Relaxed structures from a DFT study of these cases:
- MoCl5 adsorbed on a full inhibitor layer of CF3COOH (bound by CF3COOH → C2OF3* + O* + ½ H2; 3.9 per nm²) on bare Mo(110)
- the reaction MoCl5 → MoCl4* + Cl* at a full inhibitor layer of CF3COOH (bound by CF3COOH → C2OF3* + O* + ½ H2; 3.9 per nm²) on bare Mo(110)
- the reaction [O]* + MoCl5 → Cl* + [O]MoCl4 at a full inhibitor layer of CF3COOH (bound by CF3COOH → C2OF3* + O* + ½ H2; 3.9 per nm²) on bare Mo(110)
- MoCl5 adsorbed on a full inhibitor layer of CF3COOH (bound by CF3COOH → C2OF3* + O* + ½ H2; 3.9 per nm²), less one molecule per cell, on bare Mo(110)
- the reaction MoCl5 → MoCl4* + Cl* at a full inhibitor layer of CF3COOH (bound by CF3COOH → C2OF3* + O* + ½ H2; 3.9 per nm²), less one molecule per cell, on bare Mo(110)

They can include metastable forms and reference structures, such as a clean host or a free molecule. Learned potentials proposed many of the starting structures, and made any amorphous part.

A slab (C10F15Mo88O10), relaxed in r2SCAN+rVV10 with the first 44 atoms held:
123
Lattice="12.9631 0 0 -6.1003 11.8623 0 0 0 25" pbc="T T F"
Mo 6.482 0 6
Mo 9.15 0.539 6
Mo 11.819 1.078 6
Mo 1.525 1.618 6
Mo 4.194 2.157 6
Mo 6.863 2.696 6
Mo 9.532 3.235 6
Mo -0.762 3.774 6
Mo 1.906 4.314 6
Mo 4.575 4.853 6
Mo 7.244 5.392 6
Mo -3.05 5.931 6
Mo -0.381 6.47 6
Mo 2.288 7.01 6
Mo 4.957 7.549 6
Mo 7.625 8.088 6
Mo -2.669 8.627 6
Mo 0 9.166 6
Mo 2.669 9.706 6
Mo 5.338 10.245 6
Mo -4.957 10.784 6
Mo -2.288 11.323 6
Mo 0 0 8.223
Mo 2.669 0.539 8.223
Mo 5.338 1.078 8.223
Mo 8.007 1.618 8.223
Mo 10.676 2.157 8.223
Mo 0.381 2.696 8.223
Mo 3.05 3.235 8.223
Mo 5.719 3.774 8.223
Mo 8.388 4.314 8.223
Mo -1.906 4.853 8.223
Mo 0.763 5.392 8.223
Mo 3.431 5.931 8.223
Mo 6.1 6.47 8.223
Mo 8.769 7.01 8.223
Mo -1.525 7.549 8.223
Mo 1.144 8.088 8.223
Mo 3.813 8.627 8.223
Mo 6.482 9.166 8.223
Mo -3.813 9.706 8.223
Mo -1.144 10.245 8.223
Mo 1.525 10.784 8.223
Mo 4.194 11.323 8.223
Mo 6.483 0.023 10.439
Mo 4.158 2.16 10.445
Mo 9.528 3.272 10.434
Mo -0.727 3.745 10.44
Mo 1.896 4.295 10.422
Mo 4.982 7.569 10.441
Mo -2.652 8.595 10.407
Mo 2.676 9.709 10.403
Mo -4.934 10.748 10.433
Mo 9.156 0.564 10.491
Mo 11.795 1.089 10.462
Mo 1.52 1.585 10.475
Mo 6.864 2.713 10.474
Mo 4.566 4.876 10.485
Mo 7.249 5.388 10.478
Mo -3.05 5.933 10.492
Mo -0.384 6.437 10.494
Mo 2.31 7.027 10.478
Mo 7.622 8.111 10.464
Mo 0.021 9.163 10.475
Mo 5.357 10.282 10.505
Mo -2.261 11.32 10.467
Mo 2.593 0.522 12.624
Mo 7.916 1.666 12.626
Mo 3.051 3.231 12.624
Mo 5.736 3.793 12.57
Mo 3.419 5.86 12.573
Mo 8.849 7.016 12.597
Mo 1.172 8.094 12.623
Mo 3.846 8.731 12.65
Mo -3.75 9.753 12.61
Mo -1.176 10.178 12.566
Mo 1.614 10.812 12.645
Mo 4.214 11.353 12.638
Mo 5.317 1.138 12.682
Mo 10.557 2.231 12.666
Mo 0.307 2.725 12.684
Mo 8.367 4.366 12.749
Mo -1.963 4.714 12.734
Mo 0.832 5.436 12.683
Mo 6.156 6.553 12.696
Mo -1.487 7.652 12.718
Mo 6.51 9.114 12.71
Mo 0.098 0.064 12.774
O 3.735 1.737 13.807
O -0.316 4.276 13.838
O 6.727 4.944 13.832
O 0.067 6.951 13.828
O 2.245 9.266 13.841
O 4.479 7.045 14.038
O -0.104 11.332 14.021
C 6.987 0.455 14.163
O 10.761 0.824 14.181
C 12.081 1.333 14.195
C 9.8 5.667 14.212
O -2.82 7.026 14.228
C 5.304 8.166 14.231
O 7.908 9.699 14.212
C -4.655 11.049 14.26
C 7.282 0.64 15.635
C -0.614 1.849 15.589
F 0.582 2.467 15.648
F 8.812 4.034 15.576
C 9.328 5.286 15.594
C -4.001 11.216 15.629
C 5.333 8.551 15.703
F -2.86 10.474 15.689
F 8.293 1.509 15.783
F 5.574 9.868 15.823
F 2.433 0.615 15.89
F 11.409 2.727 15.979
F 8.375 6.112 16.049
F 1.535 11.348 16.216
F 6.215 1.121 16.291
F 4.162 8.294 16.299
F 6.289 7.892 16.368
F 12.357 0.857 16.488
F -2.634 5.302 16.477
F -4.791 10.774 16.608

A slab (C10F15Mo88O10), relaxed in r2SCAN+rVV10 with the first 44 atoms held:
123
Lattice="12.9631 0 0 -6.1003 11.8623 0 0 0 25" pbc="T T F"
Mo 6.482 0 6
Mo 9.15 0.539 6
Mo 11.819 1.078 6
Mo 1.525 1.618 6
Mo 4.194 2.157 6
Mo 6.863 2.696 6
Mo 9.532 3.235 6
Mo -0.762 3.774 6
Mo 1.906 4.314 6
Mo 4.575 4.853 6
Mo 7.244 5.392 6
Mo -3.05 5.931 6
Mo -0.381 6.47 6
Mo 2.288 7.01 6
Mo 4.957 7.549 6
Mo 7.625 8.088 6
Mo -2.669 8.627 6
Mo 0 9.166 6
Mo 2.669 9.706 6
Mo 5.338 10.245 6
Mo -4.957 10.784 6
Mo -2.288 11.323 6
Mo 0 0 8.223
Mo 2.669 0.539 8.223
Mo 5.338 1.078 8.223
Mo 8.007 1.618 8.223
Mo 10.676 2.157 8.223
Mo 0.381 2.696 8.223
Mo 3.05 3.235 8.223
Mo 5.719 3.774 8.223
Mo 8.388 4.314 8.223
Mo -1.906 4.853 8.223
Mo 0.763 5.392 8.223
Mo 3.431 5.931 8.223
Mo 6.1 6.47 8.223
Mo 8.769 7.01 8.223
Mo -1.525 7.549 8.223
Mo 1.144 8.088 8.223
Mo 3.813 8.627 8.223
Mo 6.482 9.166 8.223
Mo -3.813 9.706 8.223
Mo -1.144 10.245 8.223
Mo 1.525 10.784 8.223
Mo 4.194 11.323 8.223
Mo 1.495 1.595 10.423
Mo 4.139 2.15 10.416
Mo 9.521 3.259 10.435
Mo -0.738 3.754 10.441
Mo 1.892 4.281 10.426
Mo 4.994 7.557 10.441
Mo -2.638 8.594 10.401
Mo 2.695 9.71 10.403
Mo 6.481 0.005 10.49
Mo 9.139 0.563 10.494
Mo 11.807 1.084 10.48
Mo 6.856 2.706 10.482
Mo 4.582 4.872 10.466
Mo 7.254 5.378 10.469
Mo 9.905 5.933 10.5
Mo -0.392 6.426 10.489
Mo 2.312 7.015 10.463
Mo 7.622 8.1 10.455
Mo 0.023 9.16 10.476
Mo 5.362 10.27 10.507
Mo -4.948 10.764 10.457
Mo -2.281 11.311 10.473
Mo 2.996 3.234 12.517
Mo 7.934 1.613 12.629
Mo 5.634 3.731 12.603
Mo 3.396 5.873 12.552
Mo 8.818 7.045 12.638
Mo 1.165 8.036 12.561
Mo -3.819 9.662 12.573
Mo 4.201 11.364 12.61
Mo 2.587 0.597 12.682
Mo 5.296 1.193 12.675
Mo 10.593 2.214 12.655
Mo 0.319 2.708 12.701
Mo 8.339 4.367 12.705
Mo -1.978 4.689 12.733
Mo 0.79 5.427 12.681
Mo 6.163 6.509 12.676
Mo -1.497 7.655 12.718
Mo 3.869 8.688 12.664
Mo -1.187 10.186 12.694
Mo 1.711 10.724 12.714
Mo 0.109 0.027 12.753
Mo 6.419 9.147 12.77
O -2.006 11.841 13.746
O 6.706 4.878 13.819
O 0.044 6.953 13.826
O 2.285 9.126 13.831
O -0.331 4.266 13.852
O 4.386 7.028 14.02
C 6.699 0.305 14.084
O 0.239 10.82 14.144
O 10.819 0.805 14.17
C 12.12 1.364 14.18
C 9.776 5.631 14.211
O -2.819 6.992 14.22
C -4.73 10.634 14.234
C 5.428 7.932 14.264
O 6.87 10.494 14.346
F 8.085 1.837 15.111
C 7.251 0.763 15.401
C -0.556 1.819 15.593
C 9.375 5.285 15.623
C -4.065 10.894 15.598
F 0.642 2.435 15.66
F 8.903 4.028 15.69
F -2.929 10.172 15.699
F 2.371 0.328 15.78
C 5.624 8.056 15.771
F 11.474 2.68 16.033
F 1.896 11.717 16.023
F 8.419 6.104 16.092
F 6.898 8.327 16.056
F 6.336 1.212 16.255
F 4.861 9.044 16.269
F 12.431 0.789 16.448
F 5.293 6.924 16.404
F -2.543 5.376 16.455
F -4.85 10.549 16.61

A slab (C10Cl5F15Mo89O10, net moment 2 μB), relaxed in r2SCAN+rVV10 with the first 44 atoms held:
129
Lattice="12.9631 0 0 -6.1003 11.8623 0 0 0 27.5" pbc="T T F"
Mo 6.482 0 6
Mo 9.15 0.539 6
Mo 11.819 1.078 6
Mo 1.525 1.618 6
Mo 4.194 2.157 6
Mo 6.863 2.696 6
Mo 9.532 3.235 6
Mo -0.762 3.774 6
Mo 1.906 4.314 6
Mo 4.575 4.853 6
Mo 7.244 5.392 6
Mo -3.05 5.931 6
Mo -0.381 6.47 6
Mo 2.288 7.01 6
Mo 4.957 7.549 6
Mo 7.625 8.088 6
Mo -2.669 8.627 6
Mo 0 9.166 6
Mo 2.669 9.706 6
Mo 5.338 10.245 6
Mo -4.957 10.784 6
Mo -2.288 11.323 6
Mo 0 0 8.223
Mo 2.669 0.539 8.223
Mo 5.338 1.078 8.223
Mo 8.007 1.618 8.223
Mo 10.676 2.157 8.223
Mo 0.381 2.696 8.223
Mo 3.05 3.235 8.223
Mo 5.719 3.774 8.223
Mo 8.388 4.314 8.223
Mo -1.906 4.853 8.223
Mo 0.763 5.392 8.223
Mo 3.431 5.931 8.223
Mo 6.1 6.47 8.223
Mo 8.769 7.01 8.223
Mo -1.525 7.549 8.223
Mo 1.144 8.088 8.223
Mo 3.813 8.627 8.223
Mo 6.482 9.166 8.223
Mo -3.813 9.706 8.223
Mo -1.144 10.245 8.223
Mo 1.525 10.784 8.223
Mo 4.194 11.323 8.223
Mo 2.666 9.709 10.333
Mo 9.529 3.243 10.429
Mo 4.968 7.53 10.438
Mo 7.624 8.109 10.437
Mo -2.658 8.636 10.419
Mo 6.47 0.006 10.469
Mo 9.136 0.55 10.46
Mo 11.793 1.091 10.464
Mo 1.491 1.594 10.477
Mo 4.142 2.154 10.465
Mo 6.861 2.69 10.481
Mo -0.755 3.78 10.453
Mo 1.887 4.31 10.482
Mo 4.599 4.874 10.454
Mo 7.253 5.372 10.464
Mo 9.905 5.938 10.485
Mo -0.408 6.448 10.469
Mo 2.309 7.023 10.465
Mo 0.016 9.174 10.461
Mo 5.352 10.255 10.472
Mo -4.957 10.77 10.484
Mo -2.272 11.333 10.489
Mo 3.057 3.327 12.517
Mo 1.187 8.08 12.524
Mo 7.993 1.582 12.605
Mo 10.634 2.083 12.631
Mo 8.858 6.996 12.593
Mo -1.498 7.674 12.638
Mo 3.858 8.693 12.614
Mo -3.863 9.687 12.619
Mo 1.642 10.741 12.611
Mo 4.211 11.236 12.567
Mo 2.596 0.465 12.744
Mo 5.709 3.716 12.673
Mo 8.391 4.3 12.701
Mo -1.913 4.667 12.693
Mo 0.792 5.436 12.706
Mo 6.169 6.492 12.659
Mo 6.476 8.987 12.692
Mo -1.237 10.26 12.731
Mo 5.362 1.196 12.776
Mo 0.239 2.704 12.788
Mo 3.42 5.896 12.774
Mo -6.077 11.834 12.841
O 6.847 4.915 13.798
O -0.003 7.073 13.764
O 2.296 9.182 13.794
O -0.348 4.31 13.916
O -1.952 11.859 13.855
O -2.625 6.52 14.002
C 6.809 0.19 14.127
O 10.996 0.603 14.087
C 9.582 5.357 14.179
C 5.046 7.971 14.216
O 7.83 9.439 14.243
O 0.249 10.742 14.151
C 12.141 1.418 14.291
O 4.836 6.542 14.26
C -4.914 10.815 14.349
Cl 2.086 2.291 14.417
Cl 5.355 2.684 14.983
Cl 2.142 5.929 14.998
F 8.22 1.686 15.196
C 7.546 0.5 15.407
Mo 4.183 4.748 15.479
C 5.13 8.517 15.62
F 5.075 9.865 15.589
C 9.358 5.217 15.669
F 2.372 11.444 15.706
C 12.046 1.764 15.778
C -4.331 10.923 15.769
F 8.662 4.113 15.948
F -3.196 10.186 15.853
F 10.85 2.352 16.005
F 8.68 6.284 16.131
F 2.067 0.294 16.177
F 0.022 2.597 16.215
F -2.443 5.164 16.333
F 6.246 8.172 16.268
F 4.088 8.09 16.364
F 6.781 0.65 16.481
F 12.091 0.655 16.527
F -5.191 10.41 16.652
Cl 5.881 5.245 16.873
Cl 3.018 3.635 17.099

A slab (C10Cl5F15Mo89O10, net moment 1.9 μB), relaxed in r2SCAN+rVV10 with the first 44 atoms held:
129
Lattice="12.9631 0 0 -6.1003 11.8623 0 0 0 27.5" pbc="T T F"
Mo 6.482 0 6
Mo 9.15 0.539 6
Mo 11.819 1.078 6
Mo 1.525 1.618 6
Mo 4.194 2.157 6
Mo 6.863 2.696 6
Mo 9.532 3.235 6
Mo -0.762 3.774 6
Mo 1.906 4.314 6
Mo 4.575 4.853 6
Mo 7.244 5.392 6
Mo -3.05 5.931 6
Mo -0.381 6.47 6
Mo 2.288 7.01 6
Mo 4.957 7.549 6
Mo 7.625 8.088 6
Mo -2.669 8.627 6
Mo 0 9.166 6
Mo 2.669 9.706 6
Mo 5.338 10.245 6
Mo -4.957 10.784 6
Mo -2.288 11.323 6
Mo 0 0 8.223
Mo 2.669 0.539 8.223
Mo 5.338 1.078 8.223
Mo 8.007 1.618 8.223
Mo 10.676 2.157 8.223
Mo 0.381 2.696 8.223
Mo 3.05 3.235 8.223
Mo 5.719 3.774 8.223
Mo 8.388 4.314 8.223
Mo -1.906 4.853 8.223
Mo 0.763 5.392 8.223
Mo 3.431 5.931 8.223
Mo 6.1 6.47 8.223
Mo 8.769 7.01 8.223
Mo -1.525 7.549 8.223
Mo 1.144 8.088 8.223
Mo 3.813 8.627 8.223
Mo 6.482 9.166 8.223
Mo -3.813 9.706 8.223
Mo -1.144 10.245 8.223
Mo 1.525 10.784 8.223
Mo 4.194 11.323 8.223
Mo 2.656 9.703 10.334
Mo 9.532 3.241 10.415
Mo -0.742 3.762 10.43
Mo 4.961 7.527 10.437
Mo 7.603 8.1 10.423
Mo -2.675 8.623 10.422
Mo 6.469 0.006 10.48
Mo 9.138 0.547 10.462
Mo 11.826 1.087 10.451
Mo 1.52 1.619 10.472
Mo 4.156 2.161 10.474
Mo 6.878 2.7 10.488
Mo 1.897 4.307 10.494
Mo 4.604 4.875 10.462
Mo 7.261 5.378 10.467
Mo 9.906 5.935 10.499
Mo -0.415 6.441 10.472
Mo 2.307 7.021 10.468
Mo 0.008 9.164 10.472
Mo 5.347 10.255 10.458
Mo -4.94 10.799 10.465
Mo -2.269 11.326 10.503
Mo 1.154 8.049 12.53
Mo 4.186 11.273 12.538
Mo 7.992 1.601 12.611
Mo 10.635 2.149 12.604
Mo 3.083 3.33 12.56
Mo 8.811 7.052 12.648
Mo 3.841 8.712 12.609
Mo -3.914 9.686 12.578
Mo 1.657 10.715 12.62
Mo 5.746 3.746 12.682
Mo 8.424 4.343 12.701
Mo -1.875 4.611 12.708
Mo 0.797 5.427 12.697
Mo 6.157 6.521 12.664
Mo -1.54 7.671 12.67
Mo 6.451 9.006 12.676
Mo -1.268 10.273 12.741
Mo 6.847 11.855 12.681
Mo 2.592 0.552 12.831
Mo 5.355 1.223 12.764
Mo 0.354 2.641 12.818
Mo 3.429 5.921 12.778
O 6.891 4.975 13.802
O -0.04 7.044 13.778
O 2.262 9.131 13.795
O 4.206 0.025 13.865
O -0.303 4.284 13.907
O 11.234 0.472 14.027
C 6.836 0.193 14.103
O 7.485 10.39 14.074
O 0.253 10.752 14.127
C 12.038 1.603 14.249
C 9.824 5.539 14.159
O -2.803 6.913 14.163
C 5.066 8.036 14.22
O 4.84 6.602 14.271
C -4.185 10.932 14.262
Cl 2.11 2.295 14.545
Cl 5.389 2.738 14.99
Cl 2.158 5.906 14.987
F 8.238 1.667 15.202
C 7.553 0.487 15.396
Mo 4.252 4.81 15.502
C 9.556 5.167 15.598
C 5.15 8.586 15.623
F 4.991 9.924 15.597
F 8.906 3.99 15.675
F -2.56 9.897 15.664
C -3.664 10.689 15.679
F 2.369 11.421 15.701
C -0.87 1.749 15.769
F -0.279 2.863 16.178
F 8.819 6.096 16.219
F 6.318 8.333 16.227
F -0.185 0.701 16.283
F 10.859 1.716 16.293
F -2.262 5.039 16.286
F -3.313 11.821 16.302
F 4.176 8.077 16.405
F -4.577 10.073 16.429
F 6.771 0.632 16.458
Cl 6.001 5.304 16.839
Cl 3.116 3.729 17.166

A slab (C10F15Mo88O10), relaxed in r2SCAN+rVV10 with the first 44 atoms held:
123
Lattice="12.9631 0 0 -6.1003 11.8623 0 0 0 25" pbc="T T F"
Mo 6.482 0 6
Mo 9.15 0.539 6
Mo 11.819 1.078 6
Mo 1.525 1.618 6
Mo 4.194 2.157 6
Mo 6.863 2.696 6
Mo 9.532 3.235 6
Mo -0.762 3.774 6
Mo 1.906 4.314 6
Mo 4.575 4.853 6
Mo 7.244 5.392 6
Mo -3.05 5.931 6
Mo -0.381 6.47 6
Mo 2.288 7.01 6
Mo 4.957 7.549 6
Mo 7.625 8.088 6
Mo -2.669 8.627 6
Mo 0 9.166 6
Mo 2.669 9.706 6
Mo 5.338 10.245 6
Mo -4.957 10.784 6
Mo -2.288 11.323 6
Mo 0 0 8.223
Mo 2.669 0.539 8.223
Mo 5.338 1.078 8.223
Mo 8.007 1.618 8.223
Mo 10.676 2.157 8.223
Mo 0.381 2.696 8.223
Mo 3.05 3.235 8.223
Mo 5.719 3.774 8.223
Mo 8.388 4.314 8.223
Mo -1.906 4.853 8.223
Mo 0.763 5.392 8.223
Mo 3.431 5.931 8.223
Mo 6.1 6.47 8.223
Mo 8.769 7.01 8.223
Mo -1.525 7.549 8.223
Mo 1.144 8.088 8.223
Mo 3.813 8.627 8.223
Mo 6.482 9.166 8.223
Mo -3.813 9.706 8.223
Mo -1.144 10.245 8.223
Mo 1.525 10.784 8.223
Mo 4.194 11.323 8.223
Mo 1.501 1.589 10.44
Mo 4.146 2.153 10.417
Mo 9.529 3.26 10.435
Mo -0.733 3.754 10.444
Mo 1.889 4.281 10.433
Mo 4.979 7.545 10.427
Mo 7.614 8.096 10.444
Mo -2.649 8.603 10.432
Mo 2.686 9.707 10.392
Mo -4.935 10.761 10.437
Mo 6.485 0.004 10.492
Mo 9.147 0.561 10.492
Mo 11.812 1.082 10.478
Mo 6.869 2.711 10.471
Mo 4.577 4.874 10.466
Mo 7.253 5.382 10.474
Mo 9.909 5.935 10.497
Mo -0.399 6.431 10.494
Mo 2.305 7.016 10.467
Mo 0.016 9.165 10.492
Mo 5.358 10.271 10.497
Mo -2.274 11.315 10.486
Mo 3.002 3.257 12.525
Mo 7.952 1.618 12.617
Mo 5.635 3.742 12.597
Mo 3.404 5.877 12.561
Mo 8.831 7.015 12.617
Mo 1.156 8.034 12.569
Mo 3.858 8.695 12.63
Mo -3.85 9.7 12.586
Mo 4.2 11.358 12.623
Mo 2.606 0.581 12.703
Mo 5.324 1.218 12.659
Mo 10.613 2.201 12.654
Mo 0.317 2.709 12.71
Mo 8.339 4.357 12.714
Mo -1.978 4.685 12.739
Mo 0.785 5.431 12.693
Mo 6.161 6.498 12.677
Mo -1.501 7.666 12.732
Mo 6.479 9.067 12.673
Mo -1.209 10.223 12.721
Mo 1.72 10.728 12.71
Mo 0.098 0.017 12.754
O 4.171 0.063 13.774
O 6.709 4.881 13.825
O 0.036 6.954 13.839
O 2.286 9.117 13.827
O -0.328 4.258 13.863
O 4.46 7.029 14.028
C 6.749 0.309 14.075
O 7.474 10.264 14.138
O 0.252 10.832 14.135
O 10.73 0.822 14.202
C 12.075 1.251 14.2
C 9.782 5.641 14.219
O -2.824 7.001 14.221
C 5.337 8.101 14.219
C -4.353 11.07 14.221
F 8.107 1.836 15.143
C 7.278 0.758 15.405
C -0.568 1.746 15.591
F 0.665 2.298 15.627
C 9.361 5.307 15.629
F 8.875 4.056 15.7
C 5.415 8.494 15.697
C -3.831 11.085 15.663
F 5.197 9.817 15.829
F -2.8 10.216 15.793
F 2.712 0.43 16.029
F 11.516 2.672 16.008
F 1.914 11.706 16.032
F 8.41 6.142 16.08
F 6.341 1.19 16.247
F 6.627 8.231 16.2
F 4.509 7.854 16.439
F 12.371 0.749 16.484
F -2.564 5.391 16.471
F -4.768 10.704 16.53
